Relaxed surfaces of CuInSe2 (P2/m)

Miller indices refer to the conventional cell with roughly a = 20.6 Å, b = 4.1 Å, c = 7.0 Å, beta = 76.2°. A slab's termination, or an adsorbate's site, needn't be the most stable one. Unless it was free, the lattice is the bulk crystal's, which may come from another functional.

A (001) slab (12 Cu, 12 In and 24 Se atoms), relaxed in r2SCAN+rVV10:
48
Lattice="4.0915 0 0 0 20.5797 0 0 0 27.068" pbc="T T F"
Se 2.046 7.684 7.112
Se 2.046 0.692 7.89
Se 0 3.876 8.095
In 0 6.511 8.182
Se 2.046 14.267 8.489
Cu 2.046 9.414 8.678
Se 0 17.387 8.744
In 0 19.985 8.859
Cu 2.046 2.852 9.009
Se 0 10.379 9.353
In 0 13.004 9.47
Cu 2.046 16.371 9.713
Cu 2.046 0.762 10.552
In 0 4.166 10.751
Se 0 6.77 10.834
Cu 2.046 14.318 11.289
In 0 17.774 11.407
Se 0 20.366 11.536
Se 2.046 2.883 11.729
Cu 2.046 7.43 11.835
In 0 10.671 11.997
Se 0 13.294 12.134
Se 2.046 16.468 12.368
Se 2.046 9.481 13.059
Se 2.046 6.01 14.009
Se 2.046 19.603 14.7
Se 0 2.197 14.934
In 0 4.82 15.071
Cu 2.046 8.061 15.233
Se 2.046 12.608 15.339
Se 0 15.705 15.532
In 0 18.297 15.661
Cu 2.046 1.173 15.779
Se 0 8.721 16.234
In 0 11.326 16.317
Cu 2.046 14.729 16.516
Cu 2.046 19.7 17.355
In 0 2.487 17.598
Se 0 5.112 17.715
Cu 2.046 12.639 18.059
In 0 16.086 18.209
Se 0 18.684 18.324
Cu 2.046 6.077 18.39
Se 2.046 1.225 18.579
In 0 8.98 18.886
Se 0 11.616 18.973
Se 2.046 14.799 19.177
Se 2.046 7.808 19.956

A (100) slab (6 Cu, 6 In and 12 Se atoms), relaxed in r2SCAN+rVV10:
24
Lattice="4.0915 0 0 0 7.0415 0 0 0 32.866" pbc="T T F"
Se 2.046 0.363 7.62
Se 0 3.983 8.027
Cu 2.046 5.142 8.124
In 0 1.413 8.791
In 0 4.337 10.616
Se 0 1.77 11.399
Se 2.046 5.567 11.663
Cu 2.046 2.881 12.206
Cu 2.046 4.814 13.978
Se 2.046 2.239 14.552
Se 0 6.014 14.695
In 0 3.468 15.616
In 0 6.446 17.25
Se 0 3.9 18.171
Se 2.046 0.633 18.314
Cu 2.046 5.1 18.888
Cu 2.046 7.033 20.66
Se 2.046 4.348 21.203
Se 0 1.102 21.467
In 0 5.577 22.25
In 0 1.459 24.075
Cu 2.046 4.773 24.742
Se 0 5.931 24.839
Se 2.046 2.51 25.246

A (310) slab (24 Cu, 24 In and 48 Se atoms), relaxed in r2SCAN+rVV10 with the first 48 atoms held:
96
Lattice="7.0415 0 0 4.957 23.4439 0 0 0 26.6576" pbc="T T F"
Se 3.615 5.583 10.678
Se 5.96 13.362 10.656
Se 8.273 21.197 10.669
Se 5.125 1.815 10.763
Se 5.412 9.695 10.804
Se 7.718 17.48 10.786
Cu 5.146 18.057 11.14
Cu 7.548 2.536 11.207
In 8.17 6.361 11.156
Cu 2.778 10.263 11.153
In 3.449 14.219 11.183
In 5.75 21.994 11.158
Cu 4.451 3.77 11.965
In 4.164 7.756 12.013
Cu 4.769 11.693 12.032
In 6.465 15.531 11.989
Cu 7.136 19.487 12.019
In 8.786 23.39 12.016
Se 6.874 4.491 12.408
Se 9.238 12.27 12.386
Se 4.502 20.055 12.368
Se 1.342 0.723 12.494
Se 8.683 8.553 12.503
Se 3.954 16.388 12.516
Se 5.96 11.22 14.142
Se 3.615 3.441 14.164
Se 8.273 19.055 14.155
Se 10.082 23.117 14.249
Se 5.412 7.553 14.29
Se 7.718 15.338 14.271
In 1.128 4.218 14.642
Cu 2.778 8.121 14.639
Cu 5.146 15.914 14.626
In 5.75 19.852 14.644
Cu 0.506 0.394 14.693
In 3.449 12.077 14.669
Cu 4.451 1.628 15.451
In 4.164 5.614 15.499
Cu 4.769 9.551 15.518
In 6.465 13.389 15.475
Cu 7.136 17.345 15.505
In 8.786 21.247 15.502
Se 6.874 2.349 15.894
Se 2.196 10.128 15.872
Se 4.502 17.913 15.854
Se 1.641 6.411 15.989
Se 3.954 14.246 16.002
Se 6.299 22.025 15.979
Se 5.269 11.917 6.913
Se 7.509 19.729 6.921
Se 4.915 4.035 6.958
Se 6.063 15.659 7.001
Se 3.319 0.055 7.064
Se 3.845 7.791 7.094
In 1.065 0.503 8.138
Cu 3.328 12.551 8.073
Cu 5.561 20.326 8.087
Cu 6.82 4.465 8.217
In 8.688 8.356 8.218
In 3.859 16.164 8.179
Cu 5.706 13.733 8.337
In 3.961 2.246 8.447
Cu 4.35 5.827 8.401
In 4.488 10.002 8.378
In 6.738 17.801 8.379
Cu 7.948 21.532 8.352
Se 6.861 6.715 8.932
Se 9.184 14.409 8.885
Se 11.405 22.176 8.896
Se 1.358 2.903 9.017
Se 8.827 10.78 8.985
Se 4.034 18.561 9.02
Se 3.599 1.261 17.641
Se 5.88 9.047 17.637
Se 8.129 16.827 17.673
Se 10.095 20.893 17.726
Se 5.551 5.432 17.762
Se 7.772 13.199 17.773
In 0.996 1.918 18.21
Cu 1.967 6.076 18.305
In 3.176 9.807 18.279
Cu 4.208 13.875 18.32
In 5.426 17.606 18.279
Cu 5.564 21.781 18.256
In 8.268 19.252 18.439
Cu 10.135 23.143 18.44
In 3.892 3.661 18.52
In 6.055 11.444 18.479
Cu 4.353 7.282 18.57
Cu 6.586 15.057 18.585
Se 1.638 4.109 19.593
Se 6.069 19.817 19.564
Se 0.042 0.129 19.7
Se 2.405 7.879 19.737
Se 3.851 11.949 19.656
Se 4.645 15.691 19.744

A (211) slab (24 Cu, 24 In and 48 Se atoms), relaxed in r2SCAN+rVV10 with the first 38 atoms held:
96
Lattice="8.1439 0 0 0.2532 20.4933 0 0 0 28.1896" pbc="T T F"
Se 6.9 2.826 11.644
Se 1.348 6.44 11.591
Cu 0.765 8.752 11.774
Cu 7.462 13.918 12.098
In 5.008 10.468 12.271
Se 6.96 16.279 12.34
Se 1.363 19.963 12.277
Se 5.645 19.959 12.401
In 7.343 5.276 12.471
Se 3.098 16.275 12.465
Cu 4.889 1.827 12.644
Cu 3.443 6.993 12.967
Se 5.452 12.918 13.098
Se 2.86 9.305 13.15
Se 1.596 12.971 13.239
Se 7.159 9.299 13.284
In 3.535 18.7 13.282
Cu 1.04 15.33 13.448
In 2.663 3.229 14.066
In 7.633 11.723 14.124
Cu 1.366 20.116 14.741
Se 3.137 5.654 14.905
In 7.015 16.746 14.908
Se 0.556 1.982 14.951
Se 7.436 5.648 15.039
Se 4.844 2.035 15.092
Cu 6.853 7.96 15.222
Cu 5.407 13.126 15.546
In 2.953 9.676 15.719
Se 7.451 19.171 15.725
Se 4.904 15.487 15.788
Se 3.59 19.168 15.849
In 5.288 4.485 15.919
Se 1.042 15.483 15.913
Cu 2.834 1.035 16.092
Cu 1.387 6.201 16.415
Se 3.396 12.127 16.546
Se 0.804 8.513 16.598
In 6.816 4.783 7.82
Se 3.479 7.205 7.792
Se 4.59 3.565 7.997
Se 7.287 7.261 7.974
Se 0.986 3.736 8.067
Cu 5.613 1.507 8.373
Se 7.576 0.257 8.576
In 3.107 18.312 8.71
Cu 2.664 9.049 8.82
Se 0.854 17.136 8.834
Se 3.375 0.294 8.857
Se 5.382 17.155 8.888
In 1.414 6.23 8.955
Cu 1.878 15.083 9.153
Cu 5.314 7.587 9.341
Se 3.745 13.711 9.389
Cu 7.802 2.417 9.501
In 6.886 11.51 9.458
Se 4.866 9.958 9.687
Se 7.76 13.885 9.652
In 5.963 19.558 9.817
Se 1.022 10.217 9.916
Cu 4.048 15.863 10.342
In 4.69 3.958 10.607
In 1.846 12.599 10.663
Cu 3.181 0.388 11.297
Se 5.169 6.392 11.431
Se 2.585 2.736 11.521
In 0.927 17.516 11.456
Se 7.711 12.217 16.669
In 1.479 17.93 16.734
Se 5.127 8.561 16.758
Cu 7.115 14.565 16.893
In 0.306 2.354 17.526
In 5.606 10.995 17.583
Cu 6.501 19.583 17.847
Se 1.13 4.736 18.273
In 4.587 15.889 18.373
Se 2.536 1.068 18.538
Se 5.43 4.995 18.503
In 3.41 3.443 18.732
Cu 2.494 12.536 18.689
Se 6.551 1.242 18.801
Cu 4.982 7.366 18.848
Cu 0.528 20.364 19.036
In 0.739 8.723 19.235
Se 6.921 14.659 19.333
Se 5.167 18.292 19.302
Cu 7.632 5.904 19.37
Se 1.552 18.311 19.356
In 7.442 17.134 19.48
Se 2.72 14.695 19.613
Cu 4.683 13.446 19.817
Se 1.166 11.216 20.123
Se 3.009 7.692 20.215
Se 5.706 11.388 20.193
Se 6.817 7.748 20.398
In 3.48 10.17 20.369

A (311) slab (24 Cu, 24 In and 48 Se atoms), relaxed in r2SCAN+rVV10 with the first 40 atoms held:
96
Lattice="8.1439 0 0 2.3088 21.5622 0 0 0 26.8157" pbc="T T F"
In 2.663 1.263 11.062
Se 2.86 7.406 11.129
Cu 3.421 19.157 11.152
Se 7.159 7.379 11.261
Se 6.96 14.42 11.445
Se 3.098 14.396 11.567
Se 5.452 10.982 11.655
Se 2.865 21.452 11.736
Se 1.596 11.011 11.803
Se 7.153 21.481 11.884
Se 9.507 18.067 11.971
Se 5.645 18.043 12.094
Se 3.137 3.522 12.278
Se 7.436 3.495 12.409
Cu 9.184 13.306 12.387
In 7.633 9.638 12.477
Cu 5.142 20.335 12.71
In 3.535 16.659 12.761
Cu 6.853 5.748 12.96
In 5.288 2.206 13.092
In 2.953 7.362 13.724
Cu 1.387 3.82 13.856
Cu 5.407 10.795 14.105
In 7.015 14.471 14.054
In 2.916 21.492 14.339
Se 0.804 6.074 14.406
Cu 9.51 17.824 14.429
Se 5.103 6.047 14.538
Se 4.904 13.087 14.722
Se 9.186 13.064 14.844
Se 3.396 9.649 14.932
Se 8.953 20.119 15.013
Se 7.684 9.679 15.08
Se 7.451 16.734 15.248
Se 5.097 20.149 15.161
Se 3.59 16.711 15.371
Se 1.082 2.189 15.555
Se 5.381 2.162 15.686
Cu 7.128 11.974 15.664
In 5.578 8.305 15.754
Se 4.885 8.825 7.804
In 7.159 9.966 7.873
Se 1.236 8.756 7.984
Se 3.708 12.371 8.113
Cu 1.739 13.637 8.145
Se 8.961 15.78 8.127
Cu 5.395 6.675 8.228
Se 5.349 15.821 8.165
In 3.065 16.975 8.177
In 4.784 2.35 8.324
Se 2.514 1.235 8.402
Se 7.658 12.399 8.393
Se 7.771 19.423 8.419
Se 7.098 1.331 8.474
Cu 5.788 20.667 8.454
Se 3.576 19.409 8.721
Se 1.364 4.936 8.774
In 1.857 11.004 9.194
Se 5.205 4.705 9.293
Cu 3.972 14.339 9.379
In 5.922 18.035 9.479
Cu 8.872 7.059 9.615
Cu 8.023 21.393 9.686
In 7.64 3.605 9.798
Cu 3.06 5.099 10.458
In 4.983 8.675 10.494
Cu 7.469 12.123 10.806
In 9.068 15.779 10.772
In 9.625 15.351 16.044
Cu 3.08 19.007 16.01
In 3.257 0.894 16.322
Cu 5.18 4.47 16.358
In 8.745 5.964 17.018
Cu 2.526 9.737 17.13
Cu 7.512 2.509 17.201
In 4.627 13.096 17.337
Cu 6.578 16.791 17.437
Se 3.036 4.863 17.523
In 8.692 20.127 17.621
Se 6.876 4.632 18.041
Se 6.974 11.721 18.094
Se 1.143 8.237 18.342
Se 5.726 8.333 18.414
Cu 4.761 10.463 18.362
Se 2.778 11.707 18.397
Se 2.891 18.731 18.423
In 3.456 7.219 18.492
Cu 2.846 2.894 18.588
In 7.485 14.156 18.639
Se 5.201 15.309 18.651
Se 9.733 15.35 18.689
Cu 8.81 17.493 18.671
Se 6.842 18.759 18.702
Se 7.004 0.813 18.832
In 3.39 21.165 18.943
Se 3.356 0.743 19.011

A (210) slab (18 Cu, 18 In and 36 Se atoms), relaxed in r2SCAN+rVV10 with the first 28 atoms held:
72
Lattice="7.0415 0 0 4.957 21.585 0 0 0 26.3269" pbc="T T F"
Se 3.316 2.989 10.956
In 7.835 3.854 11.311
Cu 4.451 9.136 11.264
Se 6.874 9.919 11.585
Se 7.718 20.924 11.672
In 3.829 5.37 11.932
Cu 5.146 21.551 11.928
Se 5.96 16.839 12.209
Se 8.383 6.214 12.278
Cu 2.179 1.519 12.565
In 10.49 17.77 12.59
Se 6.587 2.136 12.818
Se 5.412 13.244 12.947
Cu 9.819 13.862 13.2
In 6.465 19.195 13.174
Se 3.615 9.166 13.487
Se 10.995 20.126 13.556
In 8.17 10.011 13.833
Cu 4.769 15.415 13.836
Se 9.238 16.041 14.093
Se 5.125 5.461 14.18
Cu 7.548 6.245 14.501
In 4.164 11.527 14.454
Se 3.316 1.438 14.742
Se 8.683 12.392 14.808
Cu 4.451 7.585 15.05
In 0.793 2.303 15.097
Se 6.874 8.368 15.371
Se 3.246 4.685 7
Se 2.474 0.996 7.484
In 8.046 5.355 7.994
In 3.799 7.165 8.028
Se 6.065 18.537 8.24
Se 8.216 7.866 8.372
Cu 0.507 1.638 8.594
Cu 3.009 2.974 8.614
Se 5.289 14.785 8.763
Se 6.45 3.683 9.049
In 10.889 19.22 9.297
In 6.741 20.879 9.254
Se 3.785 10.739 9.595
Se 6.042 0.128 9.791
Cu 10.398 15.653 9.759
Cu 5.728 16.826 9.854
Se 9.189 17.583 10.276
Se 5.092 7.04 10.369
In 4.46 13.14 10.514
Cu 7.496 7.723 10.636
In 8.596 11.514 10.572
Se 8.845 14.015 10.966
Se 7.865 19.327 15.424
In 3.959 3.758 15.854
Cu 11.388 20.239 15.891
Cu 6.78 21.327 15.924
Se 1.422 4.667 16.004
Se 5.862 15.275 16.011
In 10.246 16.193 16.511
In 6.133 17.773 16.467
Se 5.509 11.746 16.73
Se 6.957 0.695 16.889
Se 3.463 7.712 17.21
Cu 8.948 12.486 17.165
Cu 4.301 13.696 17.218
Se 10.969 18.533 17.495
Cu 7.093 5.071 17.83
In 7.929 8.383 17.776
In 3.781 10.199 17.783
Se 5.036 3.869 18.144
Se 9.405 14.523 18.24
Cu 4.847 6.185 18.263
Se 8.565 10.784 18.786
Se 6.858 6.798 19.411

A (21-1) slab (24 Cu, 24 In and 48 Se atoms), relaxed in r2SCAN+rVV10 with the first 46 atoms held:
96
Lattice="8.1439 0 0 0.1749 22.1462 0 0 0 29.0599" pbc="T T F"
Se 5.221 2.912 11.713
Se 1.359 2.987 11.812
Cu 0.765 12.918 11.92
In 7.633 16.706 11.908
Cu 5.407 18.689 12.147
Se 4.667 6.543 12.241
Se 0.811 6.672 12.318
Cu 7.128 20.635 12.324
In 4.784 0.506 12.584
Se 2.86 14.208 12.652
Se 7.159 14.287 12.761
Se 5.193 10.916 13.109
Se 1.348 10.995 13.217
In 7.392 2.55 13.285
Cu 5.224 4.567 13.545
Se 3.396 18.53 13.551
Se 7.684 18.659 13.629
Cu 6.945 6.513 13.722
Cu 3.443 12.284 13.949
In 4.719 8.496 13.962
Se 2.674 0.069 14.057
Se 6.956 0.144 14.156
In 2.953 16.098 14.43
In 7.343 10.633 14.629
Se 3.165 4.44 14.903
Se 7.448 4.515 15.003
Cu 6.853 14.446 15.111
In 5.578 18.234 15.098
Cu 3.351 20.217 15.338
Se 2.612 8.071 15.431
Cu 4.898 0.017 15.514
Se 6.9 8.2 15.509
In 2.729 2.034 15.774
Se 0.804 15.736 15.843
Se 5.103 15.815 15.951
Se 3.137 12.444 16.299
Se 7.436 12.523 16.408
In 5.337 4.078 16.476
Cu 3.168 6.095 16.736
Se 1.341 20.058 16.742
Se 5.629 20.187 16.819
Cu 4.889 8.041 16.913
Cu 1.387 13.812 17.14
Se 0.618 1.597 17.247
In 2.663 10.024 17.152
Se 4.9 1.672 17.347
Se 7.568 15.416 7.018
In 7.122 12.55 7.41
Se 7.401 19.148 7.478
Se 7.241 1.291 8.391
Cu 6.802 17.115 8.468
Se 7.158 5.164 8.865
In 0.977 15.152 8.96
In 6.869 20.972 9.168
Se 5.052 12.723 9.405
Cu 0.564 18.881 9.403
Se 1.004 12.664 9.574
Cu 3.03 11.542 9.703
Cu 6.605 3.11 9.803
Se 3.268 9.248 9.875
Se 7.123 9.407 9.904
In 0.725 1.017 10.332
Se 5.438 16.962 10.398
Se 1.67 17.102 10.49
In 6.692 6.967 10.639
Cu 5.162 10.589 10.63
Cu 0.341 4.826 10.761
Se 4.907 20.687 10.856
Se 1.029 20.702 10.971
In 5.009 14.493 11.237
In 1.18 9.115 11.361
In 0.972 17.616 17.698
In 5.287 12.238 17.823
Se 1.123 6.028 18.089
Se 5.389 6.044 18.204
Cu 1.811 21.905 18.299
Cu 5.134 16.141 18.429
In 3.604 19.763 18.42
Se 0.482 9.629 18.57
In 1.253 3.567 18.728
Se 4.858 9.769 18.661
Se 3.173 17.323 19.155
Se 7.028 17.482 19.185
Cu 3.516 1.474 19.257
Cu 7.266 15.188 19.357
Se 1.148 14.066 19.486
Cu 1.588 7.85 19.657
Se 5.244 14.007 19.655
In 3.427 5.758 19.892
In 1.175 11.579 20.1
Se 3.138 21.566 20.195
Cu 3.494 9.616 20.592
Se 2.88 3.293 20.669
Se 2.895 7.582 21.582
In 3.174 14.18 21.65
Se 2.728 11.315 22.042

A (111) slab (24 Cu, 24 In and 48 Se atoms), relaxed in r2SCAN+rVV10 with the first 43 atoms held:
96
Lattice="8.1439 0 0 -1.8023 20.0012 0 0 0 29.5096" pbc="T T F"
Se 5.452 14.633 11.611
Se 1.596 14.71 11.741
Se 2.612 4.365 11.79
Se 6.9 4.442 11.92
Cu 3.168 2.006 11.99
In 7.343 6.998 12.312
Se 2.86 11.083 12.286
Se -0.985 11.101 12.419
Cu 3.443 8.774 12.505
In -1.129 18.716 12.735
In -0.511 13.633 12.828
Se 1.11 1.244 13.121
Cu 4.889 3.63 13.076
Se 5.392 1.262 13.245
Se 4.904 17.628 13.819
Se 1.042 17.645 13.942
Cu 5.407 15.26 13.987
In 2.663 5.257 14.236
In 3.281 0.174 14.329
Se 3.137 7.789 14.644
Cu 6.853 10.116 14.559
Se 7.436 7.807 14.777
In 2.953 11.892 14.752
Se 3.396 14.448 15.144
Cu -1.016 16.884 15.074
Se 0.556 4.18 15.323
Se -0.46 14.525 15.274
Cu 1.112 1.821 15.523
Se 4.844 4.256 15.452
In 5.288 6.813 15.844
Se 0.804 10.898 15.819
Cu 1.387 8.589 16.037
Se 5.103 10.915 15.952
In 4.959 18.531 16.268
In 5.578 13.448 16.361
Cu 2.834 3.444 16.609
Se 7.198 1.059 16.654
Se 3.336 1.077 16.778
Se 2.849 17.442 17.352
Cu 3.351 15.075 17.52
Se -1.013 17.46 17.475
In 0.607 5.071 17.768
In -0.577 19.989 17.862
In -1.055 12.398 6.712
Se 3.303 8.271 7.444
Se 7.143 8.296 7.576
In 6.659 5.822 7.74
Se -0.407 15.127 7.82
Se 4.459 4.63 8.188
Se 0.815 4.8 8.175
Cu 3.052 10.371 8.416
In 1.281 7.381 8.701
Se 5.107 11.501 8.729
Cu 5.18 9.062 8.777
Se 0.956 11.315 8.793
Cu 5.459 2.644 8.868
Se 7.41 1.434 9.268
In 0.931 13.779 9.45
Se 3.263 1.46 9.604
Cu 7.67 3.703 9.818
In 0.884 18.981 9.759
Cu -1.365 15.553 9.905
Se 3.192 17.897 10.125
Se -1.38 17.952 10.249
In 5.588 0.421 10.73
In 4.702 5.441 10.695
Cu 0.785 10.357 10.952
Se 5.187 7.978 11.06
Se 1.327 8.02 11.243
In 5.002 12.061 11.202
Cu 1.887 17.071 11.848
Se 1.334 7.536 18.175
Se 5.545 7.847 18.273
Cu 5.065 10.256 18.262
In 0.903 11.508 18.377
Se 1.264 14.152 18.391
Cu 5.015 16.741 18.642
Cu 6.397 1.971 18.683
Se 5.547 14.367 18.797
In 3.612 6.302 18.889
Se 2.755 3.905 19.04
Cu -0.423 8.793 18.998
Se 6.785 4.237 19.199
Se 3.116 10.735 19.573
Cu 0.473 2.882 19.683
Se 6.946 10.822 19.683
In 2.611 18.404 19.766
In 3.442 13.266 19.906
Se 5.061 0.884 20.316
Se 1.401 0.866 20.358
Cu 1.154 15.234 20.445
In 5.496 19.752 20.781
Se 5.185 17.251 21.03
Se 0.813 17.378 21.256
Cu 3.072 16.487 21.596
Se 2.631 14.253 22.115
